Relaxed structures from a DFT study of the reaction Si2H6* → SiH3SiH2* + H* on Si-terminated C54-TiSi2(111) precovered with 10.3 Cl per nm²

They can include metastable forms and reference structures, such as a clean host or a free molecule. Learned potentials proposed many of the starting structures, and made any amorphous part.

A slab (Cl14Si48Ti24), relaxed in rev-vdW-DF2 with the first 30 atoms held:
86
Lattice="11.8869 0 0 -3.2621 11.4608 0 0 0 25" pbc="T T F"
Si 0.07 2.651 6
Si 6.014 2.651 6
Si 2.945 6.471 6
Si 8.889 6.471 6
Si -0.123 10.292 6
Si 5.82 10.292 6
Si 3.042 1.896 6.934
Si 8.986 1.896 6.934
Si -0.026 5.716 6.934
Si 5.917 5.716 6.934
Si 2.849 9.536 6.934
Si 8.792 9.536 6.934
Ti 5.072 0.384 7.256
Ti 11.016 0.384 7.256
Ti 2.004 4.204 7.256
Ti 7.947 4.204 7.256
Ti -1.065 8.024 7.256
Ti 4.879 8.024 7.256
Ti -0.968 3.448 8.19
Ti 4.975 3.448 8.19
Ti 1.907 7.269 8.19
Ti 7.85 7.269 8.19
Ti -1.162 11.089 8.19
Ti 4.782 11.089 8.19
Si 1.062 1.936 8.512
Si 7.005 1.936 8.512
Si 3.937 5.757 8.512
Si 9.88 5.757 8.512
Si 0.868 9.577 8.512
Si 6.812 9.577 8.512
Si 9.939 1.211 9.444
Si 3.936 1.252 9.443
Si 6.889 5.045 9.419
Si 0.928 5.069 9.381
Si -2.145 8.85 9.399
Si 3.786 8.808 9.487
Si 2.599 11.14 9.618
Si 2.888 3.506 9.746
Si 8.851 3.504 9.677
Si -0.19 7.286 9.658
Si 5.777 7.254 9.731
Si 8.647 11.092 9.698
Si 6.003 2.749 10.548
Si 0.181 2.827 10.534
Si -0.258 10.289 10.568
Si 5.793 10.337 10.588
Si 2.829 6.447 10.689
Si 8.798 6.478 10.711
Ti 7.725 8.759 10.906
Ti -1.09 4.952 10.957
Ti 4.893 4.984 10.997
Ti 2.044 1.133 11.184
Ti 8.014 1.253 11.183
Ti 1.761 8.744 11.243
Si 3.678 10.439 11.711
Si 10.062 2.681 11.88
Ti 7.871 4.189 11.942
Ti -1.215 8.02 11.856
Ti 4.855 0.324 11.991
Ti 10.855 0.272 11.988
Si 0.718 6.407 12.043
Ti 4.859 8.16 11.97
Si -2.274 10.251 12.087
Si 4.136 2.808 12.187
Ti 1.944 4.121 12.151
Si 6.948 6.639 12.345
Si 6.403 2.06 13.035
Si 0.374 2.248 13.031
Si 4.793 5.863 13.243
Si 0.252 9.606 13.226
Cl 9.855 4.417 13.395
Cl 2.872 8.082 13.409
Si 7.583 9.574 13.392
Cl 2.898 0.361 13.508
Cl 8.968 0.601 13.476
Cl 1.163 5.554 14.055
Cl 3.218 3.237 14.229
Cl -1.707 7.262 14.206
Si 8.052 7.494 14.308
Cl 5.546 9.148 14.306
Cl 5.942 0.42 14.469
Cl 6.982 3.541 14.469
Cl 0.209 1.754 15.091
Cl 4.671 5.932 15.296
Cl 0.567 9.367 15.285
Cl 7.755 6.996 16.298
